Relaxed point defects in MgCdLiAlTe4 (I-4)

Each is one defect in a periodic cell, named by the atoms that it adds and removes. Nearby atoms may have rearranged, and its site needn't be the most stable one. Unless it was free, the lattice is the bulk crystal's, which may come from another functional.

One Te vacancy (Al6Cd6Li6Mg6Te23, charge +2), relaxed in r2SCAN:
47
Lattice="3.1748 -9.5244 -6.3662 3.1748 9.5244 -6.3662 9.5244 -3.1748 6.3662" pbc="T T T"
Cd 6.305 -3.305 -9.493
Te 4.742 -1.436 -8.014
Te 7.994 -4.937 -7.931
Te 11.022 -1.476 -7.91
Te 4.628 4.939 -7.899
Li 6.305 -6.407 -6.384
Mg 3.21 -3.126 -6.415
Mg 9.485 -3.245 -6.341
Li 6.207 -0.128 -6.183
Te 7.856 -8.02 -4.781
Te 4.896 -4.684 -4.791
Te 11.238 -4.694 -4.757
Te 14.14 -1.697 -4.805
Te 4.887 1.7 -4.771
Te 4.786 7.965 -4.756
Te 7.837 -1.688 -4.739
Te 11.251 1.627 -4.71
Te 7.742 4.769 -4.713
Al 6.762 -9.995 -3.605
Cd 2.717 -5.914 -3.586
Cd 9.627 -6.395 -3.156
Al 6.32 -3.162 -3.164
Al 12.677 -3.175 -3.172
Cd 3.167 -0.012 -3.246
Cd 9.509 -0.029 -3.14
Al 6.343 3.157 -3.149
Al 12.681 3.216 -3.148
Te 7.855 -4.699 -1.672
Te 1.539 1.7 -1.662
Te 11.239 -8.082 -1.587
Te 4.822 -1.687 -1.621
Te 11.181 -1.727 -1.598
Te 7.906 1.737 -1.613
Te 11.172 4.664 -1.582
Mg 6.405 0.004 -0.075
Li 9.547 -9.486 -0.024
Li 9.508 -3.199 -0.024
Li 3.175 -3.132 -0.038
Mg 12.653 -0.024 0.013
Li 9.528 3.19 0.015
Mg 6.679 -5.92 0.443
Te 10.974 -4.866 1.585
Te 8.039 -1.525 1.584
Te 10.963 1.507 1.586
Cd 6.389 -3.161 3.213
Al 9.525 -0.023 3.157
Mg 9.555 -3.123 6.293

One Te vacancy (Al6Cd6Li6Mg6Te23, charge -2), relaxed in r2SCAN:
47
Lattice="3.1748 -9.5244 -6.3662 3.1748 9.5244 -6.3662 9.5244 -3.1748 6.3662" pbc="T T T"
Mg 6.376 0.018 -12.585
Te 8.18 -1.26 -10.858
Cd 6.437 -3.07 -9.568
Cd 6.643 2.813 -8.674
Te 8.051 -4.888 -8.017
Te 4.569 4.968 -7.976
Te 11.22 -1.595 -7.948
Te 4.699 -1.437 -7.928
Mg 9.114 2.624 -7.193
Li 6.467 0.313 -6.667
Mg 9.582 -3.174 -6.403
Li 6.356 -6.31 -6.312
Mg 3.198 -3.207 -6.325
Li 6.234 6.427 -6.259
Li 12.763 -0.064 -6.236
Te 7.867 4.536 -4.966
Te 7.789 -1.632 -4.885
Te 11.117 1.751 -4.929
Te 7.872 -8.02 -4.778
Te 4.846 1.663 -4.814
Te 4.761 -4.77 -4.675
Te 11.268 -4.664 -4.745
Te 14.314 -1.575 -4.547
Al 6.304 -3.2 -3.298
Cd 9.562 0.021 -3.325
Al 6.376 3.199 -3.285
Cd 9.481 6.22 -3.316
Cd 9.521 -6.336 -3.238
Al 12.744 -3.131 -3.182
Cd 3.15 -0.021 -3.217
Al 12.583 3.165 -3.219
Al 6.514 -9.154 -2.648
Te 7.705 -4.76 -1.681
Te 7.874 1.701 -1.692
Te 11.178 -8.05 -1.602
Te 4.837 -1.714 -1.647
Te 11.128 -1.704 -1.638
Te 1.511 1.692 -1.596
Te 11.191 4.71 -1.59
Li 9.421 -3.249 -0.078
Mg 6.352 0.02 -0.049
Mg 12.652 0.05 -0.041
Li 9.531 3.172 -0.031
Te 10.942 -4.849 1.572
Te 8.059 -1.502 1.574
Te 11.006 1.54 1.659
Al 9.514 -0.004 3.201

One Te vacancy (Al6Cd6Li6Mg6Te23, charge +1, atomic moments summing to 0.4 μB), relaxed in r2SCAN:
47
Lattice="3.1748 -9.5244 -6.3662 3.1748 9.5244 -6.3662 9.5244 -3.1748 6.3662" pbc="T T T"
Cd 6.331 -3.26 -9.552
Te 4.742 -1.427 -8.008
Te 7.97 -4.932 -7.943
Te 4.66 4.947 -7.901
Te 10.953 -1.411 -7.848
Li 6.309 -6.413 -6.385
Mg 9.519 -3.26 -6.366
Mg 3.209 -3.111 -6.415
Li 6.26 -0.123 -6.212
Te 4.895 -4.666 -4.794
Te 14.132 -1.695 -4.816
Te 4.895 1.685 -4.783
Te 7.794 -7.955 -4.728
Te 11.244 -4.706 -4.736
Te 7.848 -1.713 -4.741
Te 11.248 1.632 -4.706
Te 7.722 4.769 -4.677
Te 4.759 7.987 -4.748
Al 7.193 -10.418 -3.994
Cd 2.724 -5.928 -3.598
Cd 3.162 -0.012 -3.253
Cd 9.594 -6.42 -3.178
Al 6.318 -3.152 -3.151
Al 12.681 -3.169 -3.173
Cd 9.489 -0.021 -3.142
Al 6.331 3.145 -3.132
Al 12.679 3.214 -3.137
Cd 9.471 6.46 -3.065
Te 1.526 1.679 -1.651
Te 11.248 -8.071 -1.581
Te 7.856 -4.676 -1.649
Te 4.81 -1.674 -1.626
Te 11.187 -1.709 -1.6
Te 7.872 1.703 -1.591
Te 11.147 4.671 -1.606
Mg 0.031 0.002 -0.053
Li 9.535 -9.49 -0.044
Li 9.493 -3.154 -0.014
Li 3.158 -3.076 0.022
Mg 12.673 -0.009 0.01
Mg 6.299 0.052 0.024
Li 9.526 3.178 0.008
Mg 6.686 -5.873 0.488
Te 10.957 -4.859 1.577
Te 8.01 -1.506 1.614
Te 10.965 1.492 1.592
Al 9.526 -0.031 3.165

One Te vacancy (Al6Cd6Li6Mg6Te23, charge -1, atomic moments summing to 0.4 μB), relaxed in r2SCAN:
47
Lattice="3.1748 -9.5244 -6.3662 3.1748 9.5244 -6.3662 9.5244 -3.1748 6.3662" pbc="T T T"
Mg 6.349 0.006 -12.652
Cd 6.395 -3.114 -9.561
Al 9.522 0.283 -9.227
Cd 6.799 2.88 -8.922
Te 8.054 -4.878 -8.011
Te 4.628 4.892 -8.034
Te 4.703 -1.458 -7.921
Te 11.123 -1.486 -7.948
Mg 9.127 2.834 -6.969
Li 6.435 0.182 -6.534
Li 6.363 -6.312 -6.353
Mg 9.567 -3.162 -6.389
Mg 3.191 -3.218 -6.322
Li 6.253 6.387 -6.326
Li 12.784 -0.055 -6.243
Te 11.097 1.72 -4.946
Te 7.843 4.586 -4.918
Te 11.28 -4.641 -4.751
Te 7.8 -1.642 -4.835
Te 4.86 1.667 -4.814
Te 7.836 -7.988 -4.744
Te 4.812 -4.768 -4.685
Te 4.953 8.182 -4.589
Te 14.362 -1.585 -4.532
Al 6.321 -3.191 -3.253
Cd 9.554 0.02 -3.279
Al 12.61 3.142 -3.254
Al 6.368 3.186 -3.259
Cd 9.474 6.286 -3.264
Cd 9.545 -6.319 -3.218
Al 12.755 -3.132 -3.161
Cd 3.159 -0.021 -3.212
Te 7.858 1.697 -1.661
Te 11.187 -8.054 -1.605
Te 7.748 -4.732 -1.646
Te 4.832 -1.714 -1.629
Te 11.142 -1.706 -1.625
Te 1.513 1.692 -1.605
Te 11.182 4.665 -1.619
Li 9.444 -3.227 -0.043
Mg 6.33 0.019 -0.017
Mg 12.666 0.042 -0.044
Li 9.516 3.172 -0.021
Te 10.956 -4.851 1.572
Te 8.044 -1.501 1.588
Te 10.999 1.532 1.634
Al 9.52 -0.004 3.192

One Li vacancy (Al6Cd6Li5Mg6Te24, charge -1), relaxed in r2SCAN:
47
Lattice="3.1748 -9.5244 -6.3662 3.1748 9.5244 -6.3662 9.5244 -3.1748 6.3662" pbc="T T T"
Cd 6.304 -3.114 -9.494
Al 9.493 0.033 -9.52
Cd 6.405 3.12 -9.508
Te 8.014 -4.869 -7.981
Te 11.03 -1.466 -7.973
Te 4.687 4.861 -7.978
Te 4.755 -1.361 -7.897
Te 7.944 1.365 -7.908
Mg 3.181 -9.52 -6.364
Li 6.348 -6.332 -6.364
Mg 3.231 -3.128 -6.403
Mg 9.476 3.126 -6.416
Mg 9.476 -3.131 -6.333
Mg 3.219 3.13 -6.33
Te 7.814 -8.014 -4.756
Te 11.222 -4.666 -4.766
Te 14.171 -1.668 -4.755
Te 7.718 -1.601 -4.833
Te 4.983 1.598 -4.834
Te 11.21 1.666 -4.763
Te 7.816 4.671 -4.767
Te 4.881 8.016 -4.756
Te 4.869 -4.686 -4.746
Cd 9.525 -6.339 -3.192
Al 6.385 -3.152 -3.214
Al 12.726 -3.206 -3.15
Cd 9.474 -0.06 -3.234
Cd 3.239 0.041 -3.244
Al 6.308 3.151 -3.208
Al 12.706 3.158 -3.19
Cd 9.501 6.341 -3.188
Te 11.208 -8.038 -1.607
Te 7.847 -4.653 -1.605
Te 4.842 -1.711 -1.616
Te 11.185 -1.702 -1.616
Te 1.525 1.7 -1.624
Te 7.86 1.707 -1.62
Te 11.194 4.642 -1.614
Li 9.528 -9.518 0.004
Li 3.174 -3.176 -0.003
Li 9.53 -3.181 0
Mg 6.345 0.007 -0.017
Li 9.519 3.17 0.003
Te 11.011 -4.849 1.609
Te 8.047 -1.505 1.609
Te 11.018 1.511 1.61
Al 9.534 0.007 3.181

One Mg vacancy (Al6Cd6Li6Mg5Te24, charge -2), relaxed in r2SCAN:
47
Lattice="3.1748 -9.5244 -6.3662 3.1748 9.5244 -6.3662 9.5244 -3.1748 6.3662" pbc="T T T"
Cd 6.444 -3.06 -9.645
Al 9.501 -0.097 -9.579
Cd 6.243 3.055 -9.626
Te 7.995 -4.872 -7.989
Te 4.676 -1.477 -7.971
Te 11.072 -1.491 -7.971
Te 8.028 1.45 -7.988
Te 4.705 4.863 -8.003
Li 6.28 -6.417 -6.443
Mg 9.547 -3.192 -6.383
Li 6.344 0.003 -6.376
Mg 9.505 3.149 -6.372
Mg 3.177 3.217 -6.367
Li 12.778 -0.087 -6.292
Li 6.286 6.404 -6.302
Te 4.808 8.167 -4.853
Te 7.807 -8.022 -4.755
Te 4.86 -4.718 -4.754
Te 14.256 -1.843 -4.841
Te 7.817 -1.688 -4.757
Te 11.235 1.645 -4.779
Te 11.229 -4.682 -4.741
Te 4.856 1.663 -4.747
Te 7.835 4.694 -4.749
Cd 9.534 -6.375 -3.196
Al 6.313 -3.189 -3.182
Al 12.743 -3.112 -3.207
Cd 9.533 0.001 -3.188
Al 6.343 3.185 -3.19
Cd 3.042 0.094 -3.115
Al 12.637 3.197 -3.14
Cd 9.642 6.258 -3.098
Te 11.192 -8.065 -1.61
Te 7.849 -4.649 -1.607
Te 4.811 -1.691 -1.628
Te 11.186 -1.698 -1.591
Te 7.859 1.714 -1.607
Te 1.346 1.622 -1.526
Te 11.354 4.721 -1.528
Li 9.596 3.251 -0.067
Mg 12.697 -6.356 -0.003
Li 9.516 -3.172 0.031
Mg 6.337 -0.007 0.004
Te 10.988 -4.865 1.607
Te 8.052 -1.484 1.614
Te 11.01 1.553 1.609
Al 9.607 -0.019 3.212

One Mg vacancy (Al6Cd6Li6Mg5Te24, charge -1, atomic moments summing to 0.6 μB), relaxed in r2SCAN:
47
Lattice="3.1748 -9.5244 -6.3662 3.1748 9.5244 -6.3662 9.5244 -3.1748 6.3662" pbc="T T T"
Cd 6.384 -3.105 -9.591
Cd 6.311 3.088 -9.561
Al 9.498 -0.035 -9.54
Te 7.975 -4.883 -7.981
Te 11.044 -1.51 -7.988
Te 4.699 4.874 -7.994
Te 4.67 -1.5 -7.932
Te 8.034 1.468 -7.925
Li 6.252 -6.442 -6.439
Mg 9.52 -3.195 -6.372
Li 6.337 -0.002 -6.35
Mg 3.182 3.203 -6.365
Li 12.804 -0.127 -6.341
Mg 9.535 3.179 -6.34
Li 6.247 6.462 -6.332
Te 7.795 -8.027 -4.764
Te 11.231 -4.686 -4.75
Te 14.346 -1.891 -4.775
Te 11.267 1.633 -4.763
Te 7.802 4.731 -4.766
Te 4.693 8.24 -4.784
Te 4.869 -4.732 -4.75
Te 7.81 -1.683 -4.749
Te 4.866 1.672 -4.744
Cd 9.523 -6.377 -3.202
Al 6.318 -3.194 -3.177
Al 12.737 -3.176 -3.174
Cd 9.522 0.006 -3.187
Cd 3.082 0.065 -3.155
Al 6.344 3.198 -3.188
Te 11.186 -8.092 -1.633
Te 7.861 -4.649 -1.611
Te 4.815 -1.684 -1.628
Te 11.205 -1.695 -1.614
Te 1.327 1.562 -1.575
Te 7.883 1.751 -1.608
Te 11.377 4.775 -1.569
Mg 12.687 -6.403 -0.002
Li 9.531 -3.173 0.002
Mg 6.343 0.022 -0.025
Li 9.625 3.274 -0.049
Te 11.008 -4.861 1.575
Te 8.044 -1.487 1.563
Te 11.005 1.531 1.606
Al 9.508 -6.31 3.199
Cd 6.448 -3.242 3.214
Al 9.572 -0.046 3.178

One Al vacancy (Al5Cd6Li6Mg6Te24, charge -3), relaxed in r2SCAN:
47
Lattice="3.1748 -9.5244 -6.3662 3.1748 9.5244 -6.3662 9.5244 -3.1748 6.3662" pbc="T T T"
Cd 6.34 3.18 -9.476
Cd 6.446 -3.289 -9.398
Te 8.078 -4.924 -7.973
Te 4.671 -1.474 -8.005
Te 11.039 -1.479 -7.975
Te 8.044 1.475 -7.95
Te 4.649 4.867 -7.922
Li 6.398 -6.256 -6.406
Mg 9.38 -3.18 -6.428
Li 12.684 0.007 -6.365
Li 6.239 0.056 -6.316
Mg 3.197 3.034 -6.293
Te 7.834 -8.051 -4.797
Te 11.229 -4.658 -4.833
Te 14.189 -1.667 -4.755
Te 11.202 1.651 -4.751
Te 4.85 -4.686 -4.735
Te 7.81 -1.615 -4.74
Te 4.943 1.75 -4.731
Te 7.767 4.615 -4.744
Te 4.868 8.014 -4.735
Cd 3.294 0.082 -3.357
Cd 9.535 -6.346 -3.278
Cd 9.418 6.251 -3.332
Al 6.365 -9.524 -3.179
Al 12.672 -3.191 -3.201
Al 6.345 -3.133 -3.187
Al 12.672 3.14 -3.162
Cd 9.41 0.105 -3.024
Te 7.881 -4.654 -1.661
Te 11.192 -8.045 -1.629
Te 4.828 -1.688 -1.62
Te 11.167 -1.72 -1.647
Te 1.535 1.689 -1.608
Te 7.793 1.77 -1.614
Te 11.178 4.643 -1.607
Mg 6.483 0.02 -0.077
Mg 12.697 -6.332 -0.003
Li 9.522 -3.18 0.004
Mg 0.022 -0.02 -0.02
Li 9.5 3.052 -0.041
Mg 6.316 -6.23 0.064
Li 3.273 -3.208 0.057
Te 10.98 -4.869 1.63
Te 11.028 1.508 1.629
Te 8.061 -1.527 1.65
Al 9.564 -0.009 3.181

One Al vacancy (Al5Cd6Li6Mg6Te24, charge -2, atomic moments summing to 0.6 μB), relaxed in r2SCAN:
47
Lattice="3.1748 -9.5244 -6.3662 3.1748 9.5244 -6.3662 9.5244 -3.1748 6.3662" pbc="T T T"
Cd 6.439 -3.287 -9.468
Al 9.53 -0.013 -9.528
Cd 6.35 3.176 -9.494
Te 4.695 -1.465 -7.994
Te 11.058 -1.491 -7.988
Te 8.022 -4.96 -7.902
Te 8.045 1.481 -7.945
Te 4.666 4.86 -7.928
Li 6.33 -6.354 -6.365
Mg 9.465 -3.183 -6.42
Li 12.688 0.001 -6.365
Mg 3.195 9.491 -6.372
Li 6.241 0.107 -6.313
Mg 3.203 3.034 -6.323
Li 6.473 6.274 -6.3
Te 7.816 -8.05 -4.775
Te 4.859 -4.683 -4.751
Te 11.236 -4.667 -4.799
Te 14.193 -1.669 -4.758
Te 7.798 -1.62 -4.782
Te 11.213 1.671 -4.769
Te 4.918 1.794 -4.657
Te 7.77 4.56 -4.67
Te 4.888 7.987 -4.738
Cd 9.527 -6.354 -3.251
Cd 3.25 0.072 -3.346
Cd 9.454 6.253 -3.347
Al 12.683 -3.175 -3.196
Al 6.348 -3.138 -3.198
Al 12.693 3.141 -3.164
Cd 9.404 0.127 -3.123
Te 7.882 -4.637 -1.662
Te 11.145 -1.693 -1.669
Te 11.188 -8.047 -1.627
Te 4.82 -1.695 -1.637
Te 1.507 1.672 -1.621
Te 7.832 1.802 -1.552
Te 11.195 4.651 -1.622
Mg 6.401 0.022 -0.073
Mg 12.7 -6.334 -0.012
Li 9.526 -3.174 -0.004
Li 9.556 3.143 -0.005
Mg 6.316 -6.214 0.05
Te 10.98 -4.867 1.61
Te 8.051 -1.503 1.605
Te 11.023 1.492 1.614
Al 9.541 -0.012 3.177

One interstitial Te atom (Al6Cd6Li6Mg6Te25, charge -2), loosely relaxed in r2SCAN:
49
Lattice="3.1748 -9.5244 -6.3662 3.1748 9.5244 -6.3662 9.5244 -3.1748 6.3662" pbc="T T T"
Cd 6.697 -2.812 -9.155
Te 8.057 1.605 -7.992
Te 4.611 4.868 -8.008
Te 8.071 -4.867 -7.82
Te 10.884 -1.398 -7.773
Te 4.742 -1.268 -7.843
Li 6.315 -6.408 -6.382
Li 6.397 0.211 -6.285
Mg 9.541 -3.212 -6.191
Te 11.379 -4.815 -4.875
Te 14.287 -1.663 -4.919
Te 4.61 1.763 -4.942
Te 7.961 -7.986 -4.77
Te 4.847 -4.653 -4.791
Te 7.742 -1.663 -4.767
Te 11.176 1.699 -4.801
Te 7.63 4.722 -4.805
Te 4.985 8.175 -4.731
Al 12.873 -3.251 -3.374
Cd 3.158 -0.009 -3.259
Al 6.06 3.226 -3.346
Al 6.45 -9.402 -3.158
Cd 3.132 -6.316 -3.217
Cd 9.593 -6.268 -3.17
Al 6.295 -3.153 -3.169
Cd 9.458 0.02 -3.163
Cd 9.117 5.99 -2.733
Te 11.337 -1.813 -1.942
Te 7.555 1.775 -1.871
Te 11.257 -8.05 -1.704
Te 1.488 1.702 -1.734
Te 7.898 -4.539 -1.602
Te 4.833 -1.647 -1.602
Te 11.144 4.397 -1.447
Mg 12.695 -6.292 -0.089
Li 3.093 -3.098 -0.063
Li 9.572 -9.455 -0.047
Mg 6.339 -6.197 0.031
Mg 12.309 0.212 -0.007
Li 9.386 -2.829 0.13
Mg 6.597 -0.177 0.14
Li 9.601 2.707 0.119
Te 9.474 -0.036 0.235
Te 10.921 -4.812 1.534
Te 11.435 1.919 2.116
Te 7.573 -1.946 2.174
Al 9.544 0.007 2.896
Al 9.482 -6.336 3.145
Mg 9.569 -3.229 6.221

One interstitial Te atom (Al6Cd6Li6Mg6Te25, charge -1, atomic moments summing to 0.6 μB), relaxed in r2SCAN:
49
Lattice="3.1748 -9.5244 -6.3662 3.1748 9.5244 -6.3662 9.5244 -3.1748 6.3662" pbc="T T T"
Cd 6.72 -2.731 -9.248
Te 8.062 1.566 -7.999
Te 4.62 4.86 -8.005
Te 8.028 -4.845 -7.889
Te 4.717 -1.287 -7.89
Te 10.95 -1.429 -7.845
Li 6.313 -6.373 -6.382
Mg 9.528 -3.196 -6.256
Li 6.395 0.168 -6.325
Te 11.342 -4.764 -4.862
Te 14.254 -1.641 -4.881
Te 4.658 1.685 -4.898
Te 7.945 -7.933 -4.769
Te 4.858 -4.65 -4.783
Te 7.75 -1.66 -4.79
Te 11.175 1.693 -4.807
Te 7.61 4.662 -4.84
Te 5.026 8.202 -4.792
Al 12.814 -3.202 -3.345
Al 6.088 3.186 -3.319
Al 6.469 -9.397 -3.173
Cd 3.154 -6.318 -3.21
Cd 9.588 -6.248 -3.169
Al 6.313 -3.152 -3.176
Cd 3.15 -0.048 -3.242
Cd 9.446 0.027 -3.215
Al 12.657 3.167 -3.217
Cd 9.104 5.92 -2.82
Te 11.273 -1.763 -1.875
Te 7.612 1.758 -1.811
Te 11.234 -8.024 -1.666
Te 1.504 1.689 -1.697
Te 7.897 -4.543 -1.598
Te 4.837 -1.668 -1.602
Te 11.143 4.439 -1.477
Mg 12.712 -6.292 -0.063
Li 3.1 -3.118 -0.075
Li 9.559 -9.464 -0.034
Mg 6.343 -6.228 0.002
Mg 12.421 0.136 0.012
Li 9.427 -2.928 0.121
Mg 6.494 -0.118 0.132
Li 9.555 2.821 0.113
Te 9.471 -0.021 0.484
Te 10.921 -4.83 1.545
Te 7.56 -1.918 2.091
Te 11.459 1.904 2.052
Al 9.555 0.031 3.064
Mg 9.534 -3.201 6.252

One interstitial Mg atom (Al6Cd6Li6Mg7Te24, charge +2), relaxed in r2SCAN:
49
Lattice="3.1748 -9.5244 -6.3662 3.1748 9.5244 -6.3662 9.5244 -3.1748 6.3662" pbc="T T T"
Cd 6.32 -3.186 -9.552
Al 9.345 -0.03 -9.574
Cd 6.317 3.18 -9.563
Te 8.025 -4.879 -8.017
Te 4.654 -1.501 -7.985
Te 10.966 -1.521 -8.019
Te 7.957 1.457 -7.98
Te 4.687 4.883 -7.991
Li 6.353 -6.301 -6.441
Mg 15.831 -3.163 -6.379
Li 6.313 -0.038 -6.392
Mg 3.202 3.149 -6.413
Mg 9.501 3.139 -6.391
Mg 9.442 -3.263 -6.283
Mg 3.21 -3.095 -6.251
Li 12.67 -0.019 -6.254
Te 4.882 -4.732 -4.784
Te 11.28 -4.684 -4.807
Te 7.794 -1.662 -4.776
Te 14.156 -1.678 -4.753
Te 4.874 1.635 -4.794
Te 11.208 1.676 -4.775
Te 7.755 4.653 -4.848
Te 4.823 7.98 -4.813
Te 7.839 -8.053 -4.738
Cd 9.545 -6.145 -3.182
Al 6.327 -3.185 -3.224
Al 12.688 -3.168 -3.166
Cd 3.181 -0.012 -3.237
Cd 9.528 -0.013 -3.223
Al 6.327 3.148 -3.228
Al 12.695 3.149 -3.191
Cd 9.484 6.086 -3.208
Mg 9.513 -9.541 -3.144
Te 4.796 -1.748 -1.65
Te 7.883 1.728 -1.66
Te 11.236 -8.045 -1.633
Te 7.811 -4.631 -1.599
Te 11.162 -1.705 -1.621
Te 1.542 1.669 -1.598
Te 11.192 4.6 -1.589
Mg 6.352 -0.013 -0.215
Li 9.537 -3.208 -0.072
Li 3.143 -3.162 -0.032
Li 9.519 3.134 -0.016
Te 10.939 -4.816 1.604
Te 8.021 -1.501 1.635
Te 11.024 1.503 1.554
Al 9.684 -0.002 3.172

One interstitial Mg atom (Al6Cd6Li6Mg7Te24, charge +1, atomic moments summing to 0.5 μB), relaxed in r2SCAN:
49
Lattice="3.1748 -9.5244 -6.3662 3.1748 9.5244 -6.3662 9.5244 -3.1748 6.3662" pbc="T T T"
Cd 6.323 -3.186 -9.555
Al 9.344 -0.021 -9.592
Te 8.025 -4.881 -8.004
Te 4.655 -1.491 -7.984
Te 10.955 -1.506 -8.032
Te 7.95 1.462 -7.989
Te 4.683 4.888 -8.002
Li 6.358 -6.317 -6.427
Li 6.319 -0.031 -6.389
Mg 9.489 3.148 -6.402
Mg 3.205 3.164 -6.409
Mg 9.468 -3.243 -6.301
Mg 3.192 -3.111 -6.28
Li 12.675 -0.021 -6.264
Te 7.726 4.635 -4.857
Te 4.887 -4.717 -4.803
Te 11.307 -4.653 -4.831
Te 7.798 -1.665 -4.776
Te 14.174 -1.668 -4.761
Te 4.867 1.632 -4.794
Te 11.203 1.677 -4.787
Te 4.812 7.969 -4.812
Te 7.842 -8.058 -4.742
Cd 3.154 -6.329 -3.195
Al 6.313 -3.179 -3.215
Al 12.704 -3.158 -3.186
Cd 3.181 -0.031 -3.222
Cd 9.531 -0.012 -3.223
Al 6.318 3.145 -3.23
Al 12.697 3.152 -3.202
Cd 9.467 6.081 -3.196
Mg 9.521 -9.523 -3.141
Cd 9.558 -6.117 -3.138
Te 7.875 1.723 -1.656
Te 11.256 -8.071 -1.623
Te 7.772 -4.583 -1.573
Te 4.79 -1.754 -1.647
Te 11.175 -1.704 -1.621
Te 1.572 1.632 -1.577
Te 11.2 4.57 -1.591
Mg 6.34 -0.024 -0.199
Li 9.521 -3.19 -0.062
Li 3.133 -3.168 -0.032
Li 9.528 3.125 -0.008
Mg 12.654 6.34 -0.021
Te 10.931 -4.819 1.58
Te 8.007 -1.506 1.638
Te 11.031 1.497 1.572
Al 9.699 -0.036 3.197

One interstitial Al atom (Al7Cd6Li6Mg6Te24, charge +3), relaxed in r2SCAN:
49
Lattice="3.1748 -9.5244 -6.3662 3.1748 9.5244 -6.3662 9.5244 -3.1748 6.3662" pbc="T T T"
Cd 6.325 -3.177 -9.556
Al 9.291 -0.041 -9.589
Cd 6.311 3.172 -9.55
Te 11.03 -1.507 -8.128
Te 8.092 -4.822 -8.042
Te 4.614 -1.548 -7.987
Te 7.93 1.422 -7.975
Te 4.693 4.878 -7.988
Li 6.363 -6.196 -6.511
Mg 15.822 -3.146 -6.377
Li 6.273 -0.072 -6.397
Mg 3.217 3.138 -6.414
Mg 9.494 3.093 -6.403
Mg 9.446 -3.256 -6.228
Mg 3.209 -3.058 -6.162
Li 12.658 -0.04 -6.237
Te 7.735 4.623 -4.896
Te 4.88 -4.748 -4.776
Te 11.326 -4.664 -4.829
Te 7.793 -1.644 -4.774
Te 4.874 1.623 -4.79
Te 11.213 1.668 -4.783
Te 4.812 7.975 -4.842
Te 14.158 -1.675 -4.744
Te 7.928 -8.095 -4.645
Cd 9.561 -5.994 -3.173
Al 6.314 -3.168 -3.233
Cd 3.176 -0.002 -3.238
Cd 9.539 -0.01 -3.221
Al 6.336 3.133 -3.242
Al 12.696 3.127 -3.185
Cd 9.481 5.925 -3.223
Al 9.514 -9.53 -3.123
Al 12.694 -3.153 -3.149
Te 11.171 -8.069 -1.71
Te 4.781 -1.744 -1.655
Te 7.9 1.737 -1.664
Te 7.767 -4.617 -1.582
Te 11.156 -1.702 -1.611
Te 1.567 1.683 -1.568
Te 11.211 4.571 -1.56
Mg 6.354 -0.01 -0.269
Li 9.541 -3.228 -0.109
Li 3.139 -3.164 -0.047
Li 9.527 3.109 -0.011
Te 11.043 1.502 1.549
Te 10.899 -4.79 1.623
Te 7.935 -1.447 1.743
Al 9.744 0.009 3.184

Te in place of one Li atom (Al6Cd6Li5Mg6Te25, charge -1), loosely relaxed in r2SCAN:
48
Lattice="3.1748 -9.5244 -6.3662 3.1748 9.5244 -6.3662 9.5244 -3.1748 6.3662" pbc="T T T"
Cd 6.463 -3.171 -9.518
Cd 6.427 3.146 -9.332
Te 7.991 -5.01 -8.014
Te 10.999 -1.437 -7.949
Te 4.721 4.929 -7.887
Te 8.025 1.418 -7.805
Te 5.737 -1.618 -6.977
Mg 9.152 -2.981 -6.536
Mg 3.162 -9.46 -6.336
Li 6.357 -6.368 -6.291
Mg 3.454 -3.167 -6.311
Mg 3.32 3.104 -6.309
Li 6.356 6.421 -6.266
Te 10.952 -4.445 -5.033
Te 14.215 -1.431 -4.822
Te 5.077 1.577 -4.814
Te 7.893 -7.971 -4.696
Te 11.265 1.751 -4.71
Te 7.843 4.708 -4.718
Te 4.882 8.127 -4.703
Te 4.941 -4.786 -4.562
Te 7.836 -1.561 -4.546
Al 12.44 -2.827 -3.528
Cd 9.654 -6.26 -3.189
Cd 3.314 0.05 -3.22
Al 6.385 3.127 -3.183
Al 6.363 -9.405 -3.113
Al 6.419 -3.19 -3.067
Cd 9.563 0.183 -3.055
Cd 9.518 6.364 -3.121
Te 13.361 -5.019 -2.645
Te 11.261 -8.047 -1.572
Te 11.198 -1.601 -1.605
Te 1.576 1.678 -1.595
Te 11.223 4.661 -1.568
Te 7.966 -4.644 -1.516
Te 4.867 -1.699 -1.536
Te 7.886 1.785 -1.482
Li 9.485 -9.415 -0.041
Mg 6.364 -6.317 0.012
Li 9.627 -3.157 0.062
Mg 6.384 0.002 0.058
Li 9.557 3.262 0.163
Te 11.131 -4.856 1.612
Te 11.082 1.405 1.589
Te 8.081 -1.528 1.662
Al 9.611 -6.301 3.22
Al 9.582 -0.01 3.216

Te in place of one Li atom (Al6Cd6Li5Mg6Te25, charge -3), loosely relaxed in r2SCAN:
48
Lattice="3.1748 -9.5244 -6.3662 3.1748 9.5244 -6.3662 9.5244 -3.1748 6.3662" pbc="T T T"
Cd 6.505 -3.257 -9.966
Cd 6.366 2.914 -9.408
Te 4.568 -1.775 -8.74
Te 11.102 -1.369 -8.009
Te 4.673 4.837 -7.982
Te 7.972 -4.615 -7.914
Te 7.865 1.172 -7.768
Mg 3.227 -9.436 -6.41
Li 6.322 -6.306 -6.42
Mg 9.434 3.085 -6.396
Mg 3.162 -3.187 -6.318
Mg 9.456 -2.888 -6.346
Mg 3.43 3.008 -6.313
Li 6.388 6.246 -6.344
Te 4.924 -1.357 -5.452
Te 11.029 -4.65 -4.941
Te 14.13 -1.562 -4.919
Te 5.03 8.114 -4.899
Te 7.796 -7.926 -4.737
Te 4.724 -4.968 -4.686
Te 11.101 1.603 -4.655
Te 7.975 4.79 -4.655
Te 5.159 1.962 -4.511
Te 8.229 -1.592 -4.335
Al 12.669 -3.225 -3.493
Al 6.021 -2.856 -3.535
Cd 3.337 -0.159 -3.386
Al 6.324 -9.43 -3.143
Cd 9.416 -6.171 -3.129
Al 12.572 3.128 -3.127
Al 6.468 3.456 -2.965
Cd 9.75 -0.003 -2.714
Te 11.189 -7.99 -1.716
Te 7.594 -4.631 -1.67
Te 1.592 1.675 -1.741
Te 11.458 -1.92 -1.491
Te 11.164 4.649 -1.476
Te 4.818 -1.702 -1.429
Te 7.905 1.821 -1.411
Li 9.412 -3.29 -0.125
Li 9.505 -9.338 -0.03
Mg 6.319 0.06 0.052
Li 9.565 3.212 0.203
Te 11.067 1.322 1.426
Te 10.71 -4.919 1.643
Te 8.108 -1.465 1.558
Cd 6.498 -3.084 3.223
Al 9.582 0.021 3.152
